Relaxed crystal structures

CaAlSi4N7 (P63mc), relaxed in r2SCAN:
{"group": "P6_3mc", "cell": {"a": 5.729, "c": 9.306}, "sites": [["Ca", "2b", "2/3", "1/3", 0.51], ["Al", "2b", "2/3", "1/3", 0.8831], ["Si", "2a", 0, 0, 0.4531], ["Si", "6c", 0.174, 0.826, 0.6927], ["N", "6c", 0.4982, 0.5018, 0.7554], ["N", "6c", 0.1637, 0.8363, 0.5089], ["N", "2a", 0, 0, 0.2592]]}

CaSi10N14 (P3m1), relaxed in r2SCAN:
{"group": "P3m1", "cell": {"a": 5.627, "c": 9.116}, "sites": [["Ca", "1c", "2/3", "1/3", 0.5071], ["Si", "1c", "2/3", "1/3", 0.8888], ["Si", "1b", "1/3", "2/3", 0.375], ["Si", "1a", 0, 0, 0.4489], ["Si", "1a", 0, 0, 0.952], ["Si", "3d", 0.175, 0.825, 0.6948], ["Si", "3d", 0.8254, 0.1746, 0.1894], ["N", "3d", 0.507, 0.493, 0.7518], ["N", "3d", 0.5018, 0.4982, 0.2662], ["N", "3d", 0.1682, 0.8318, 0.5041], ["N", "3d", 0.8305, 0.1695, 0.0032], ["N", "1a", 0, 0, 0.2527], ["N", "1a", 0, 0, 0.7549]]}

Si3N4 (I-42m), relaxed in r2SCAN:
{"group": "I-42m", "cell": {"a": 4.149, "c": 8.213}, "sites": [["Si", "2a", 0, 0, 0], ["Si", "4d", 0, 0.5, 0.25], ["N", "8i", 0.2273, 0.2273, 0.1341]]}
